Relaxed point defects in Sc2SnInAu2 (P-4m2)

Each is one defect in a periodic cell, named by the atoms that it adds and removes. Nearby atoms may have rearranged, and its site needn't be the most stable one. Unless it was free, the lattice is the bulk crystal's, which may come from another functional.

One interstitial H atom (Au12HIn6Sc12Sn6), relaxed in r2SCAN with the lattice free:
37
Lattice="0 -13.7325 0.0039 4.5764 13.7307 6.5114 -4.5764 13.7307 6.5114" pbc="T T T"
Sc 0.003 -4.582 0.02
Au 0.003 -6.856 1.636
Au 0.003 -2.311 1.631
Au 0.003 2.306 1.585
In 0.003 -4.584 3.282
Sc -2.299 -2.307 3.28
In 0.003 -0.119 3.327
H 0.003 2.063 3.318
Sc -2.307 2.277 3.297
Sc 2.314 2.277 3.297
In 0.003 4.64 3.288
Sc -2.291 6.864 3.275
Sc 2.298 6.864 3.275
Au -2.289 -0.014 4.917
Au 2.296 -0.014 4.917
Au -2.282 4.564 4.908
Au 2.289 4.564 4.908
Au -2.285 9.145 4.911
Au 2.291 9.145 4.911
Sn -2.27 2.277 6.543
Sn 2.277 2.277 6.543
Sc -4.573 4.597 6.514
Sc 0.003 4.573 6.539
Sn -2.282 6.854 6.533
Sn 2.289 6.854 6.533
Sc 0.003 9.142 6.536
Sn -2.28 11.432 6.534
Sn 2.286 11.432 6.534
Sc -4.573 13.692 6.508
Sc 0.003 13.711 6.549
Au 0.003 6.857 8.161
Au 0.003 11.426 8.164
Au 0.003 16.011 8.171
In 0.003 9.139 9.794
Sc -2.271 11.423 9.791
In 0.003 13.719 9.791
In 0.003 18.301 9.788
